Relaxed crystal structures

PoTe2 (P-3m1), relaxed in r2SCAN+rVV10:
{"group": "P-3m1", "cell": {"a": 4.32, "c": 6.571}, "sites": [["Po", "1a", 0, 0, 0], ["Te", "2d", "1/3", "2/3", 0.2824]]}

BiTe2 (C2/m), relaxed in r2SCAN+rVV10:
{"group": "C2/m", "cell": {"a": 8.007, "b": 4.43, "c": 11.275, "beta": 94.75}, "sites": [["Bi", "4i", 0.3363, 0, 0.1716], ["Te", "2a", 0, 0, 0], ["Te", "4i", 0.6932, 0, 0.3259], ["Te", "2c", 0, 0, 0.5]]}

BiTe2 (C2/m), no spin, relaxed in r2SCAN+rVV10:
{"group": "C2/m", "cell": {"a": 7.581, "b": 4.382, "c": 25.621, "beta": 81.14}, "sites": [["Bi", "4i", 0.4348, 0, 0.1266], ["Bi", "4i", 0.0184, 0, 0.2883], ["Te", "4i", 0.1364, 0, 0.0586], ["Te", "4i", 0.7265, 0, 0.2076], ["Te", "4i", 0.3163, 0, 0.3565], ["Te", "4i", 0.7726, 0, 0.4649]]}

BiTe2 (C2/m), relaxed in r2SCAN+rVV10:
{"group": "C2/m", "cell": {"a": 7.583, "b": 4.382, "c": 25.597, "beta": 81.12}, "sites": [["Bi", "4i", 0.4339, 0, 0.1265], ["Bi", "4i", 0.017, 0, 0.2884], ["Te", "4i", 0.1358, 0, 0.0584], ["Te", "4i", 0.7254, 0, 0.2075], ["Te", "4i", 0.3147, 0, 0.3566], ["Te", "4i", 0.7732, 0, 0.4648]]}

SiTe2 (P-3m1), relaxed in rev-vdW-DF2:
{"group": "P-3m1", "cell": {"a": 3.79, "c": 6.666}, "sites": [["Si", "1a", 0, 0, 0], ["Te", "2d", "1/3", "2/3", 0.247]]}

OsTe2 (Pnnm), relaxed in r2SCAN+rVV10:
{"group": "Pnnm", "cell": {"a": 5.295, "b": 6.416, "c": 4.059}, "sites": [["Os", "2a", 0, 0, 0], ["Te", "4g", 0.2221, 0.3669, 0]]}

PtTe2 (R-3m), relaxed in r2SCAN+rVV10:
{"group": "R-3m", "cell": {"a": 3.968, "c": 17.905}, "sites": [["Pt", "3a", 0, 0, 0], ["Te", "6c", 0, 0, 0.2549]]}

LaTe2 (P4/nmm), relaxed in r2SCAN+rVV10:
{"group": "P4/nmm", "origin": 2, "cell": {"a": 4.551, "c": 9.216}, "sites": [["La", "2c", 0.25, 0.25, 0.2731], ["Te", "2c", 0.25, 0.25, 0.6334], ["Te", "2a", 0.75, 0.25, 0]]}
